Relaxed structures from a DFT study of Cl on Se's site in free-standing monolayer 1T-ZrSe2

They can include metastable forms and reference structures, such as a clean host or a free molecule. Learned potentials proposed many of the starting structures, and made any amorphous part.

A slab (ClSe71Zr36, net moment 1 μB), relaxed in rev-vdW-DF2:
108
Lattice="22.6628 0 0 -11.3314 19.6266 0 0 0 19" pbc="T T F"
Se 1.891 1.089 7.835
Se 20.774 1.09 7.835
Se 0.001 4.363 7.834
Se 5.688 1.11 7.897
Se 9.449 1.107 7.93
Se 13.214 1.107 7.929
Se 16.974 1.109 7.895
Se 3.841 4.399 7.855
Se 15.095 4.379 7.95
Se 18.821 4.4 7.852
Se -1.916 7.643 7.894
Se 1.917 7.643 7.896
Se 16.976 7.636 7.95
Se -3.794 10.901 7.928
Se 0.001 10.906 7.896
Se 3.796 10.9 7.929
Se -5.677 14.161 7.929
Se -1.891 14.174 7.911
Se 1.892 14.173 7.911
Se 5.678 14.161 7.929
Se -7.559 17.417 7.896
Se -3.776 17.446 7.898
Se 0 17.45 7.912
Se 3.776 17.445 7.897
Se 7.56 17.417 7.895
Se 11.332 17.371 7.854
Se 7.568 4.379 7.952
Se 11.332 4.378 7.954
Se 5.688 7.635 7.952
Se 9.449 7.636 7.984
Se 13.213 7.637 7.983
Se 7.569 10.895 7.955
Se 11.332 10.897 7.984
Se 15.095 10.896 7.954
Se 9.452 14.155 7.951
Se 13.212 14.155 7.952
Zr 2 3.339 9.318
Zr 20.658 3.339 9.314
Zr 11.334 19.495 9.315
Zr 3.776 0.002 9.425
Zr 18.89 0 9.421
Zr 0 6.544 9.422
Zr 5.714 3.261 9.525
Zr 9.457 3.272 9.536
Zr 13.205 3.272 9.534
Zr 16.948 3.263 9.523
Zr -3.795 6.59 9.524
Zr 3.797 6.587 9.525
Zr -5.674 9.826 9.535
Zr -1.881 9.823 9.484
Zr 1.882 9.821 9.485
Zr 5.674 9.826 9.537
Zr -7.547 13.072 9.536
Zr -3.773 13.088 9.498
Zr 0.001 13.088 9.494
Zr 3.773 13.088 9.498
Zr 7.548 13.072 9.536
Zr -9.409 16.317 9.524
Zr 9.413 16.317 9.525
Zr -5.654 16.36 9.486
Zr -1.884 16.352 9.495
Zr 1.886 16.354 9.494
Zr 5.656 16.36 9.486
Zr -3.773 19.615 9.489
Zr 0.001 19.622 9.499
Zr 3.776 19.616 9.485
Zr 7.563 6.546 9.564
Zr 11.332 6.548 9.574
Zr 15.101 6.547 9.563
Zr 9.447 9.811 9.574
Zr 13.215 9.811 9.573
Zr 11.332 13.075 9.566
Cl 0.002 2.181 10.792
Se 3.717 2.191 11.012
Se 18.947 2.192 11.009
Se -1.867 5.395 11.009
Se 1.867 5.394 11.011
Se 0.001 8.691 11.049
Se -9.482 18.584 11.012
Se 5.694 18.552 11.049
Se 9.483 18.584 11.011
Se 7.542 2.164 11.111
Se 11.333 2.164 11.113
Se 15.122 2.164 11.109
Se 5.65 5.443 11.107
Se 9.44 5.438 11.141
Se 13.225 5.438 11.139
Se 17.013 5.443 11.105
Se -3.755 8.721 11.109
Se 3.756 8.721 11.11
Se 7.541 8.727 11.141
Se 15.124 8.727 11.14
Se -5.65 12.003 11.112
Se -1.883 11.989 11.077
Se 1.884 11.99 11.077
Se 5.651 12.003 11.113
Se 9.433 12.005 11.141
Se 13.231 12.005 11.141
Se -7.545 15.285 11.111
Se -3.777 15.271 11.078
Se 0 15.266 11.086
Se 3.779 15.272 11.077
Se 7.546 15.285 11.11
Se 11.332 15.284 11.107
Se -1.894 18.535 11.078
Se 1.896 18.535 11.078
Se -5.692 18.552 11.051
Se 11.332 8.723 11.166
